Relaxed surfaces of TiMoAl2Si2 (F222)

Miller indices refer to the conventional cell with roughly a = 8.3 Å, b = 4.8 Å, c = 8.8 Å. A slab's termination, or an adsorbate's site, needn't be the most stable one. Unless it was free, the lattice is the bulk crystal's, which may come from another functional.

A (311) slab (8 Al, 4 Mo, 8 Si and 4 Ti atoms), relaxed in RPBE with the first 12 atoms held:
24
Lattice="5.0446 0 0 -1.4626 7.6771 0 0 0 22.3207" pbc="T T F"
Ti 0 0 9.693
Al 1.194 2.557 9.691
Al 2.388 5.12 9.696
Si 2.522 0.374 10.268
Mo 3.716 2.94 10.279
Si -0.134 5.506 10.289
Al 0 1.527 12.037
Ti 1.194 4.084 12.034
Al 2.388 6.641 12.032
Si 2.522 1.913 12.63
Si 3.716 4.458 12.609
Mo -0.134 7.024 12.619
Ti 2.45 3.623 7.347
Al 3.55 6.207 7.302
Al 1.134 1.06 7.358
Si 3.645 1.418 8.022
Si -0.087 4.081 8.001
Mo 1.036 6.549 8.092
Ti 3.769 0.618 14.461
Al 1.077 5.655 14.48
Al -0.042 3.185 14.645
Mo 2.488 3.43 14.628
Si 3.558 5.966 14.718
Si 1.268 0.94 14.833

A (311) slab (8 Al, 4 Mo, 8 Si and 4 Ti atoms), relaxed in RPBE with the first 12 atoms held:
24
Lattice="5.0446 0 0 -1.4626 7.6771 0 0 0 22.3207" pbc="T T F"
Al 1.134 1.06 6.108
Ti 2.45 3.623 6.097
Al 3.55 6.207 6.052
Si 3.645 1.418 6.772
Si -0.087 4.081 6.751
Mo 1.036 6.549 6.842
Ti 0 0 8.443
Al 1.194 2.557 8.441
Al 2.388 5.12 8.446
Si 2.522 0.374 9.018
Mo 3.716 2.94 9.029
Si -0.134 5.506 9.039
Al 2.354 6.702 10.849
Al -0.023 1.588 10.861
Ti 1.208 4.142 10.932
Si 2.508 1.864 11.241
Si 3.718 4.485 11.278
Mo -0.167 7.054 11.357
Ti 3.714 0.669 13.207
Mo 2.394 3.439 13.258
Al 1.009 5.756 13.341
Al -0.137 3.26 13.448
Si 3.492 5.979 13.446
Si 1.205 0.964 13.558

A (311) slab (8 Al, 4 Mo, 8 Si and 4 Ti atoms), relaxed in RPBE with the first 12 atoms held:
24
Lattice="5.0446 0 0 -1.4626 7.6771 0 0 0 22.3207" pbc="T T F"
Si 1.268 0.94 6.238
Al -0.042 3.185 6.425
Mo 2.488 3.43 6.442
Si 3.558 5.966 6.352
Ti 3.769 0.618 6.61
Al 1.077 5.655 6.59
Si 2.522 1.913 8.441
Si 3.716 4.458 8.462
Mo -0.134 7.024 8.451
Al 0 1.527 9.034
Ti 1.194 4.084 9.036
Al 2.388 6.641 9.039
Si 2.491 0.396 10.803
Mo 3.731 2.919 10.815
Si -0.079 5.526 10.835
Al 2.465 5.108 11.349
Ti 4.998 0.007 11.439
Al 1.208 2.551 11.422
Mo 1.098 6.537 12.975
Si 3.671 1.453 13.095
Si -0.067 4.08 13.088
Al 1.176 1.032 13.734
Ti 2.466 3.642 13.732
Al 3.605 6.187 13.799

A (311) slab with CO added as an adsorbate (8 Al, 1 C, 4 Mo, 1 O, 8 Si and 4 Ti atoms), relaxed in RPBE with the first 12 atoms held:
26
Lattice="5.0446 0 0 -1.4626 7.6771 0 0 0 22.3207" pbc="T T F"
Si 1.268 0.94 6.238
Al -0.042 3.185 6.425
Mo 2.488 3.43 6.442
Si 3.558 5.966 6.352
Ti 3.769 0.618 6.61
Al 1.077 5.655 6.59
Si 2.522 1.913 8.441
Si 3.716 4.458 8.462
Mo -0.134 7.024 8.451
Al 0 1.527 9.034
Ti 1.194 4.084 9.036
Al 2.388 6.641 9.039
Si 2.532 0.398 10.801
Mo 3.758 2.917 10.831
Si -0.107 5.495 10.83
Al 2.42 5.1 11.323
Ti 0.005 0.025 11.407
Al 1.236 2.555 11.377
Si 3.707 1.425 13.125
Si -0.154 3.909 13.067
Mo 1.165 6.468 13.144
Al 3.693 6.131 13.623
Al 1.215 1.075 13.668
Ti 2.404 3.616 13.862
C 1.727 5.618 14.794
O 2.037 4.71 15.617

A (311) slab with CO added as an adsorbate (8 Al, 1 C, 4 Mo, 1 O, 8 Si and 4 Ti atoms), relaxed in RPBE with the first 12 atoms held:
26
Lattice="5.0446 0 0 -1.4626 7.6771 0 0 0 22.3207" pbc="T T F"
Si 1.268 0.94 6.238
Al -0.042 3.185 6.425
Mo 2.488 3.43 6.442
Si 3.558 5.966 6.352
Ti 3.769 0.618 6.61
Al 1.077 5.655 6.59
Si 2.522 1.913 8.441
Si 3.716 4.458 8.462
Mo -0.134 7.024 8.451
Al 0 1.527 9.034
Ti 1.194 4.084 9.036
Al 2.388 6.641 9.039
Si 2.539 0.372 10.821
Si -0.105 5.49 10.83
Mo 3.752 2.904 10.861
Al 1.234 2.539 11.345
Al 2.428 5.095 11.304
Ti 0.01 0.005 11.416
Si 3.727 1.374 13.134
Si -0.03 3.933 13.137
Mo 1.148 6.487 13.106
Al 1.231 1.094 13.622
Al 3.665 6.066 13.59
Ti 2.509 3.566 13.683
C 1.357 6.58 15.093
O 1.457 6.656 16.267

A (011) slab (8 Al, 4 Mo, 8 Si and 4 Ti atoms), relaxed in RPBE:
24
Lattice="5.0446 0 0 0 8.381 0 0 0 21.1325" pbc="T T F"
Al 4.6 2.542 7.229
Al 4.953 5.544 7.273
Si 2.617 0.579 7.429
Si 2.089 3.827 7.403
Ti 0.088 8.249 7.394
Mo 2.432 6.367 7.558
Mo 1.321 2.136 9.298
Ti 3.811 4.177 9.404
Al 3.854 1.351 9.547
Si 1.265 4.969 9.519
Al 3.948 6.986 9.59
Si 1.415 7.714 9.558
Al 2.559 2.796 11.543
Si 0.197 0.779 11.614
Si 0.048 3.523 11.574
Al 2.653 5.542 11.586
Ti 2.696 8.367 11.729
Mo 0.142 6.327 11.835
Mo 4.075 2.176 13.574
Ti 1.375 4.058 13.738
Si 3.89 4.769 13.703
Si 4.418 8.017 13.729
Al 1.554 1.353 13.859
Al 1.907 6.733 13.904

A (011) slab with CO added as an adsorbate (8 Al, 1 C, 4 Mo, 1 O, 8 Si and 4 Ti atoms), relaxed in RPBE with the first 12 atoms held:
26
Lattice="5.0446 0 0 0 8.381 0 0 0 21.1325" pbc="T T F"
Al 4.6 2.542 5.979
Al 4.953 5.544 6.023
Ti 0.088 8.249 6.144
Si 2.617 0.579 6.179
Si 2.089 3.827 6.153
Mo 2.432 6.367 6.308
Mo 1.321 2.136 8.048
Ti 3.811 4.177 8.154
Al 3.854 1.351 8.297
Si 1.265 4.969 8.269
Al 3.948 6.986 8.34
Si 1.415 7.714 8.308
Al 2.569 2.799 10.297
Si 0.067 3.505 10.293
Al 2.641 5.561 10.31
Si 0.168 0.729 10.404
Ti 2.681 8.362 10.488
Mo 0.14 6.288 10.571
Mo 4.043 2.198 12.426
Si 3.851 4.789 12.385
Ti 1.335 4.079 12.471
Si 4.313 7.944 12.531
Al 1.532 1.357 12.595
Al 1.874 6.762 12.653
C 3.903 2.151 14.45
O 3.845 2.135 15.615

A (011) slab with CO added as an adsorbate (8 Al, 1 C, 4 Mo, 1 O, 8 Si and 4 Ti atoms), relaxed in RPBE with the first 12 atoms held:
26
Lattice="5.0446 0 0 0 8.381 0 0 0 21.1325" pbc="T T F"
Al 4.6 2.542 5.979
Al 4.953 5.544 6.023
Ti 0.088 8.249 6.144
Si 2.617 0.579 6.179
Si 2.089 3.827 6.153
Mo 2.432 6.367 6.308
Mo 1.321 2.136 8.048
Ti 3.811 4.177 8.154
Al 3.854 1.351 8.297
Si 1.265 4.969 8.269
Al 3.948 6.986 8.34
Si 1.415 7.714 8.308
Al 2.573 2.79 10.297
Si 0.072 3.491 10.33
Al 2.617 5.569 10.278
Si 0.199 0.73 10.389
Ti 2.719 8.349 10.49
Mo 0.125 6.286 10.566
Si 3.813 4.817 12.305
Mo 4.091 2.197 12.398
Si 4.391 7.938 12.546
Al 1.57 1.298 12.575
Ti 1.36 4.071 12.583
Al 1.878 6.782 12.645
C 4.997 2.943 13.984
O 0.684 3.627 14.689
